Relaxed surfaces of La2SnO5 (Pnma)

Miller indices refer to the conventional cell with roughly a = 11.1 Å, b = 4.0 Å, c = 11.7 Å. A slab's termination, or an adsorbate's site, needn't be the most stable one. Unless it was free, the lattice is the bulk crystal's, which may come from another functional.

A (210) slab with H added as an adsorbate (1 H, 24 La, 60 O and 12 Sn atoms), relaxed in r2SCAN with the first 32 atoms held:
97
Lattice="11.7975 0 0 0 13.7197 0 0 0 23.9712" pbc="T T F"
O 3.069 1.819 6.525
O 2.825 8.679 6.524
O 11.316 1.435 6.757
O 7.271 1.625 6.784
O 6.375 8.296 6.758
O 10.42 8.485 6.784
O 8.27 4.919 6.992
O 1.135 5.187 6.994
O 9.417 11.776 6.993
O 4.759 12.047 6.994
Sn 1.37 1.176 7.274
Sn 4.523 8.036 7.274
La 5.183 0.613 7.459
La 3.183 4.146 7.452
La 0.71 7.473 7.458
La 2.711 11.006 7.451
La 9.158 0.34 7.572
La 8.533 7.2 7.572
La 10.974 3.995 7.699
La 6.717 10.854 7.699
Sn 7.365 3.385 7.799
Sn 10.326 10.245 7.8
O 5.361 3.181 8.035
O 0.532 10.041 8.035
O 3.981 6.387 8.165
O 1.913 13.247 8.165
O 9.142 2.622 8.493
O 10.61 6.191 8.483
O 8.549 9.482 8.494
O 7.081 13.051 8.484
O 1.343 2.721 8.556
O 4.549 9.581 8.557
O 4.692 0.719 9.797
O 3.138 4.201 9.846
O 8.187 7.096 9.831
O 1.157 7.562 9.823
O 2.729 11.07 9.821
O 7.26 4.093 9.859
O 10.416 10.86 9.856
O 9.548 0.296 10.03
O 11.225 3.807 10.141
O 6.441 10.629 10.128
Sn 1.371 3.442 10.501
Sn 4.495 10.324 10.482
La 5.167 2.953 10.63
La 3.234 6.55 10.587
La 2.616 13.391 10.6
La 0.746 9.812 10.66
La 10.937 6.253 10.816
La 8.472 9.386 10.824
La 6.732 13.117 10.807
La 9.128 2.647 10.905
Sn 7.266 5.856 11.025
Sn 10.288 12.543 11.084
O 0.452 12.269 11.353
O 1.941 1.884 11.536
O 5.404 5.414 11.516
O 3.782 8.815 11.49
O 4.578 12.065 11.549
O 7.051 1.665 11.614
O 1.299 5.161 11.616
O 10.625 8.492 11.69
O 8.615 11.659 11.786
O 8.891 5.088 11.882
O 7.214 7.647 12.189
O 3.15 6.529 12.938
O 4.646 2.87 12.965
O 2.672 13.168 13.047
O 10.345 13.384 13.019
O 1.211 9.873 13.077
O 9.776 2.731 13.221
O 6.493 12.979 13.296
O 11.223 5.937 13.468
Sn 4.538 12.57 13.614
Sn 1.411 5.723 13.661
La 3.236 8.756 13.849
La 0.593 12.146 13.76
La 2.608 1.819 13.898
La 4.821 5.028 13.876
La 6.6 1.692 13.96
La 11.105 8.534 14.014
Sn 7.084 7.956 14.137
La 9.173 4.859 14.158
La 8.55 12.014 14.161
O 7.012 9.955 14.312
O 6.981 4.131 14.351
O 2.396 4.203 14.442
H 6.044 10.247 14.365
O 4.42 10.769 14.37
Sn 10.388 1.265 14.47
O 10.528 10.772 14.457
O 0.58 0.724 14.618
O 4.534 0.587 14.672
O 5.327 7.341 14.657
O 8.832 7.312 14.696
O 1.345 7.474 14.706
O 8.538 0.503 14.966

A (210) slab with H added as an adsorbate (1 H, 24 La, 60 O and 12 Sn atoms, net moment 1 μB), relaxed in r2SCAN with the first 32 atoms held:
97
Lattice="11.7975 0 0 0 13.7197 0 0 0 23.9712" pbc="T T F"
O 3.069 1.819 6.525
O 2.825 8.679 6.524
O 11.316 1.435 6.757
O 7.271 1.625 6.784
O 6.375 8.296 6.758
O 10.42 8.485 6.784
O 8.27 4.919 6.992
O 1.135 5.187 6.994
O 9.417 11.776 6.993
O 4.759 12.047 6.994
Sn 1.37 1.176 7.274
Sn 4.523 8.036 7.274
La 5.183 0.613 7.459
La 3.183 4.146 7.452
La 0.71 7.473 7.458
La 2.711 11.006 7.451
La 9.158 0.34 7.572
La 8.533 7.2 7.572
La 10.974 3.995 7.699
La 6.717 10.854 7.699
Sn 7.365 3.385 7.799
Sn 10.326 10.245 7.8
O 5.361 3.181 8.035
O 0.532 10.041 8.035
O 3.981 6.387 8.165
O 1.913 13.247 8.165
O 9.142 2.622 8.493
O 10.61 6.191 8.483
O 8.549 9.482 8.494
O 7.081 13.051 8.484
O 1.343 2.721 8.556
O 4.549 9.581 8.557
O 4.691 0.701 9.803
O 3.136 4.222 9.826
O 1.202 7.538 9.823
O 2.735 11.033 9.821
O 9.769 0.364 9.948
O 7.249 3.976 9.851
O 7.945 7.223 9.933
O 10.424 10.879 9.864
O 11.271 3.816 10.132
O 6.433 10.65 10.127
Sn 1.395 3.45 10.485
Sn 4.498 10.297 10.488
La 3.291 6.536 10.597
La 2.611 13.38 10.569
La 5.121 2.929 10.658
La 0.736 9.806 10.653
La 11.006 6.252 10.812
La 6.657 13.1 10.826
La 9.187 2.584 10.907
La 8.514 9.505 10.878
Sn 7.328 5.695 10.961
Sn 10.379 12.604 11.055
O 5.384 5.399 11.321
O 0.52 12.252 11.352
O 2.049 1.921 11.497
O 3.917 8.76 11.548
O 9.071 4.955 11.635
O 4.537 12.011 11.595
O 7.025 1.63 11.659
O 1.36 5.147 11.672
O 10.606 8.49 11.655
O 8.626 11.842 11.666
O 7.29 6.438 12.91
O 4.618 3.078 13.033
O 1.2 9.83 12.991
O 2.699 13.343 12.953
O 10.428 13.374 13.002
O 3.233 6.428 13.076
O 9.812 2.739 13.242
O 7.872 9.624 13.305
O 11.21 6.038 13.401
O 6.437 12.843 13.375
Sn 1.382 5.881 13.622
Sn 4.468 12.586 13.65
La 2.648 1.823 13.841
La 5.235 5.239 13.751
La 0.74 12.127 13.784
La 3.251 8.843 13.904
La 6.634 1.664 14.021
La 9.115 4.959 14.009
La 11.038 8.614 14.012
La 8.606 11.941 14.04
Sn 7.317 7.992 14.205
Sn 10.412 1.236 14.453
O 7.064 3.973 14.486
O 10.66 10.856 14.504
O 3.678 11.032 14.512
O 0.638 0.758 14.583
O 4.528 0.64 14.657
O 1.887 4.234 14.728
O 1.339 7.554 14.726
O 5.453 7.716 14.688
O 8.552 0.442 14.889
O 8.993 7.331 14.974
H 1.402 4.22 15.56

A (210) slab with H added as an adsorbate (1 H, 24 La, 60 O and 12 Sn atoms, net moment 1 μB), relaxed in r2SCAN with the first 32 atoms held:
97
Lattice="11.7975 0 0 0 13.7197 0 0 0 23.9712" pbc="T T F"
O 3.069 1.819 6.525
O 2.825 8.679 6.524
O 11.316 1.435 6.757
O 7.271 1.625 6.784
O 6.375 8.296 6.758
O 10.42 8.485 6.784
O 8.27 4.919 6.992
O 1.135 5.187 6.994
O 9.417 11.776 6.993
O 4.759 12.047 6.994
Sn 1.37 1.176 7.274
Sn 4.523 8.036 7.274
La 5.183 0.613 7.459
La 3.183 4.146 7.452
La 0.71 7.473 7.458
La 2.711 11.006 7.451
La 9.158 0.34 7.572
La 8.533 7.2 7.572
La 10.974 3.995 7.699
La 6.717 10.854 7.699
Sn 7.365 3.385 7.799
Sn 10.326 10.245 7.8
O 5.361 3.181 8.035
O 0.532 10.041 8.035
O 3.981 6.387 8.165
O 1.913 13.247 8.165
O 9.142 2.622 8.493
O 10.61 6.191 8.483
O 8.549 9.482 8.494
O 7.081 13.051 8.484
O 1.343 2.721 8.556
O 4.549 9.581 8.557
O 4.706 0.707 9.8
O 3.162 4.199 9.817
O 1.199 7.558 9.795
O 2.739 11.086 9.808
O 7.266 4.006 9.872
O 10.435 10.827 9.872
O 9.79 0.347 9.977
O 7.948 7.207 9.958
O 11.256 3.794 10.12
O 6.416 10.652 10.15
Sn 1.397 3.465 10.478
Sn 4.477 10.332 10.485
La 3.283 6.548 10.586
La 2.602 13.435 10.567
La 5.149 2.957 10.653
La 0.769 9.779 10.651
La 11.024 6.229 10.812
La 6.65 13.105 10.813
La 9.181 2.62 10.88
La 8.506 9.435 10.904
Sn 10.394 12.53 11.009
Sn 7.33 5.727 11.063
O 0.551 12.249 11.335
O 5.385 5.414 11.353
O 1.991 1.945 11.531
O 3.776 8.838 11.522
O 1.358 5.177 11.592
O 10.632 8.452 11.642
O 4.524 12.054 11.622
O 7.078 1.596 11.675
O 9.073 4.94 11.678
O 8.607 11.825 11.652
O 4.706 2.996 12.994
O 3.213 6.502 12.966
O 7.305 6.498 13.01
O 1.055 9.873 13.031
O 10.457 13.089 13.019
O 2.657 13.422 12.962
O 9.889 2.671 13.279
O 8.13 9.55 13.323
O 11.262 5.993 13.373
O 6.424 12.765 13.461
Sn 1.45 5.743 13.649
Sn 4.416 12.632 13.665
La 5.164 5.291 13.778
La 0.944 12.056 13.773
La 2.649 1.994 13.885
La 3.244 8.775 13.905
La 6.599 1.725 14.013
La 9.098 5.008 14.049
La 11.036 8.412 13.99
La 8.481 11.844 13.998
Sn 10.414 1.03 14.192
O 3.426 11.128 14.443
O 7.045 3.961 14.495
O 2.219 4.186 14.515
O 5.294 7.664 14.544
Sn 7.332 8.066 14.482
O 4.534 0.661 14.675
O 0.476 0.793 14.701
O 1.345 7.506 14.665
O 8.698 0.429 14.938
O 9.152 7.204 14.952
O 10.703 10.838 15.008
H 10.7 10.838 15.971

A (210) slab with H added as an adsorbate (1 H, 24 La, 60 O and 12 Sn atoms, net moment 1 μB), relaxed in r2SCAN with the first 32 atoms held:
97
Lattice="11.7975 0 0 0 13.7197 0 0 0 23.9712" pbc="T T F"
O 3.069 1.819 6.525
O 2.825 8.679 6.524
O 11.316 1.435 6.757
O 7.271 1.625 6.784
O 6.375 8.296 6.758
O 10.42 8.485 6.784
O 8.27 4.919 6.992
O 1.135 5.187 6.994
O 9.417 11.776 6.993
O 4.759 12.047 6.994
Sn 1.37 1.176 7.274
Sn 4.523 8.036 7.274
La 5.183 0.613 7.459
La 3.183 4.146 7.452
La 0.71 7.473 7.458
La 2.711 11.006 7.451
La 9.158 0.34 7.572
La 8.533 7.2 7.572
La 10.974 3.995 7.699
La 6.717 10.854 7.699
Sn 7.365 3.385 7.799
Sn 10.326 10.245 7.8
O 5.361 3.181 8.035
O 0.532 10.041 8.035
O 3.981 6.387 8.165
O 1.913 13.247 8.165
O 9.142 2.622 8.493
O 10.61 6.191 8.483
O 8.549 9.482 8.494
O 7.081 13.051 8.484
O 1.343 2.721 8.556
O 4.549 9.581 8.557
O 4.7 0.707 9.812
O 3.157 4.195 9.824
O 1.211 7.539 9.799
O 10.438 10.842 9.85
O 2.738 11.061 9.819
O 9.811 0.361 9.939
O 7.264 4.013 9.88
O 7.923 7.214 9.948
O 11.258 3.797 10.116
O 6.428 10.664 10.14
Sn 1.396 3.436 10.475
Sn 4.494 10.331 10.478
La 3.28 6.542 10.586
La 2.607 13.405 10.597
La 5.152 2.947 10.656
La 0.761 9.767 10.652
La 11.028 6.238 10.808
La 6.664 13.103 10.833
La 9.192 2.626 10.884
La 8.498 9.458 10.887
Sn 10.4 12.548 10.987
Sn 7.321 5.735 11.061
O 5.368 5.42 11.369
O 0.54 12.18 11.364
O 1.979 1.917 11.538
O 3.895 8.803 11.529
O 1.352 5.133 11.602
O 10.616 8.478 11.59
O 8.632 11.829 11.649
O 4.532 12.043 11.616
O 7.093 1.614 11.678
O 9.08 4.969 11.674
O 10.463 13.279 12.917
O 4.694 2.994 12.996
O 7.295 6.502 13.006
O 3.104 6.57 13.006
O 1.156 9.72 13.048
O 2.664 13.383 12.987
O 9.953 2.781 13.29
O 8.248 9.491 13.327
O 11.307 6.114 13.394
O 6.443 12.809 13.437
Sn 1.425 5.679 13.628
Sn 4.444 12.634 13.67
La 5.162 5.269 13.781
La 0.83 12.002 13.791
La 2.646 1.945 13.898
La 10.845 8.612 13.942
La 3.326 8.837 13.878
La 6.605 1.705 14.017
La 9.083 5.036 14.048
La 8.622 11.866 14.019
Sn 10.444 1.119 14.186
O 7.036 3.982 14.484
Sn 7.32 8.073 14.482
O 10.686 10.876 14.526
O 3.559 11.082 14.468
O 2.214 4.18 14.556
O 5.29 7.621 14.564
O 4.537 0.667 14.691
O 0.492 0.813 14.717
O 8.728 0.504 14.922
O 9.111 7.2 14.996
O 1.385 7.393 15.004
H 1.379 7.096 15.92

A (210) slab (24 La, 60 O and 12 Sn atoms), relaxed in r2SCAN with the first 32 atoms held:
96
Lattice="11.7975 0 0 0 13.7197 0 0 0 23.9712" pbc="T T F"
O 3.069 1.819 6.525
O 2.825 8.679 6.524
O 11.316 1.435 6.757
O 7.271 1.625 6.784
O 6.375 8.296 6.758
O 10.42 8.485 6.784
O 8.27 4.919 6.992
O 1.135 5.187 6.994
O 9.417 11.776 6.993
O 4.759 12.047 6.994
Sn 1.37 1.176 7.274
Sn 4.523 8.036 7.274
La 5.183 0.613 7.459
La 3.183 4.146 7.452
La 0.71 7.473 7.458
La 2.711 11.006 7.451
La 9.158 0.34 7.572
La 8.533 7.2 7.572
La 10.974 3.995 7.699
La 6.717 10.854 7.699
Sn 7.365 3.385 7.799
Sn 10.326 10.245 7.8
O 5.361 3.181 8.035
O 0.532 10.041 8.035
O 3.981 6.387 8.165
O 1.913 13.247 8.165
O 9.142 2.622 8.493
O 10.61 6.191 8.483
O 8.549 9.482 8.494
O 7.081 13.051 8.484
O 1.343 2.721 8.556
O 4.549 9.581 8.557
O 4.699 0.695 9.805
O 3.156 4.203 9.819
O 1.195 7.554 9.806
O 2.738 11.063 9.819
O 9.791 0.356 9.938
O 7.263 3.974 9.855
O 7.898 7.214 9.937
O 10.428 10.834 9.855
O 11.262 3.804 10.134
O 6.43 10.663 10.133
Sn 1.401 3.468 10.486
Sn 4.493 10.328 10.486
La 5.135 2.924 10.639
La 3.291 6.552 10.593
La 0.759 9.784 10.639
La 2.602 13.411 10.595
La 11.034 6.236 10.833
La 6.658 13.097 10.833
La 9.19 2.609 10.879
La 8.5 9.467 10.879
Sn 7.298 5.692 10.987
Sn 10.391 12.551 10.987
O 5.362 5.356 11.341
O 0.531 12.217 11.34
O 2.001 1.945 11.537
O 3.893 8.804 11.536
O 1.365 5.185 11.619
O 4.529 12.045 11.619
O 7.094 1.605 11.668
O 9.054 4.957 11.655
O 10.597 8.465 11.668
O 8.637 11.816 11.655
O 7.242 6.44 12.916
O 10.448 13.299 12.916
O 4.711 2.969 12.991
O 3.242 6.538 12.98
O 1.184 9.829 12.99
O 2.651 13.396 12.982
O 9.88 2.773 13.309
O 7.81 9.633 13.309
O 11.259 5.978 13.439
O 6.433 12.839 13.439
Sn 1.465 5.774 13.673
Sn 4.429 12.634 13.674
La 5.073 5.166 13.775
La 0.816 12.027 13.774
La 2.636 1.96 13.901
La 3.257 8.821 13.9
La 6.61 1.687 14.014
La 9.08 5.016 14.021
La 11.083 8.547 14.014
La 8.61 11.874 14.021
Sn 10.422 1.125 14.199
Sn 7.268 7.984 14.2
O 7.034 3.973 14.48
O 2.373 4.242 14.482
O 10.657 10.833 14.477
O 3.527 11.1 14.484
O 4.523 0.674 14.69
O 0.476 0.864 14.715
O 1.371 7.534 14.689
O 5.417 7.721 14.717
O 8.724 0.481 14.949
O 8.968 7.342 14.948
